Triclinic BaB2SiSe6 from first principles

The starting structure is a guess, made by putting other elements into another crystal's structure, and relaxing or resizing it with learned potentials.

Method
HSE06: hybrid DFT (our DFT code), gave the structure
r2SCAN: meta-GGA DFT (our DFT code), relaxed for itself
PET-MAD-S 1.6: machine-learned potential, relaxed for itself

Computing times, on virtual CPUs of a shared AMD EPYC server
Method | k-points | One run
HSE06 (our DFT code) | 3×3×3 | 2 min on 1 CPU
r2SCAN (our DFT code) | 5×5×5 | 2.8 min on 1 CPU
GLLB-SC (GPAW) | 5×5×5 | not given
HLE17 (VASP) | 5×5×5 | not given
M05-2X (VASP) | 3×3×3 | not given
HSE06+BSE (VASP) | 4×4×4 | not given
PET-MAD-S 1.6 | n/a | under 1 s on 1 CPU
One run is the wall time to compute the 10-atom cell from scratch, at fixed geometry with those k-points, plus any analysis of its bands, orbitals and charges, which differs between methods. Semilocal runs correct the energies, forces and stresses of HSE06 (our DFT code) for a coarse k-mesh, and a single run's time leaves them out. The time of a method with +BSE in its name includes its semilocal bands and screening, but not the run whose gap it borrows.

The HSE06 k-mesh is coarse, which can put its gap about 0.05 eV off.

Structure
The crystal is triclinic, P1 (No. 1), with a = 6.130 Å, b = 6.243 Å, c = 6.328 Å, α = 102.4°, β = 98.9°, γ = 100.7°. Its sites are B (0.189, 0.609, 0.435), (0.613, 0.467, 0.196); Si (0.455, 0.204, 0.598); Se (0.127, 0.320, 0.548), (0.310, 0.564, 0.151), (0.395, 0.868, 0.695), (0.569, 0.157, 0.268), (0.728, 0.423, 0.898), (0.885, 0.713, 0.398); Ba (0.001, 0.999, 0.003). Si has 4 Se at 2.26 to 2.31 Å; B has 4 Se at 2.03 to 2.10 Å.

Stability
At 0 K, HSE06 finds no imaginary vibration at the zone centre.

Properties
Property | HSE06 | r2SCAN | PET-MAD-S 1.6
Band gap (eV) | 3.13 | 2.66 | n/a
Formation energy (eV/atom) | −0.747 | −0.773 | −0.779
Volume per atom (Å³) | 22.76 | 22.84 | 22.77
Bulk modulus (GPa) | n/a | n/a | 39
Harmonic-mean electron mass (m_e) | n/a | 0.518 | n/a
Shear modulus (GPa) | n/a | n/a | 24

In HSE06 the gap is indirect. M05-2X typically makes a semiconductor's gap 2.1 eV too wide. The hybrid M05-2X in the program VASP disagrees on the band gap, giving 5.47 eV. Excitons were added by the Bethe-Salpeter equation (HSE06+BSE, in VASP), on r2SCAN bands moved rigidly to the gap of HSE06. The equation's k-mesh and limited bands can put its refractive index 5% off, or 10% near the absorption edge. HSE06's gap is often 1 to 3 eV too narrow in a wide-gap crystal, and about 1 eV in a thin film, which puts the excitons too low by as much, and an index up to 15% too high. In HSE06+BSE, the mean refractive index at 589 nm is 2.88.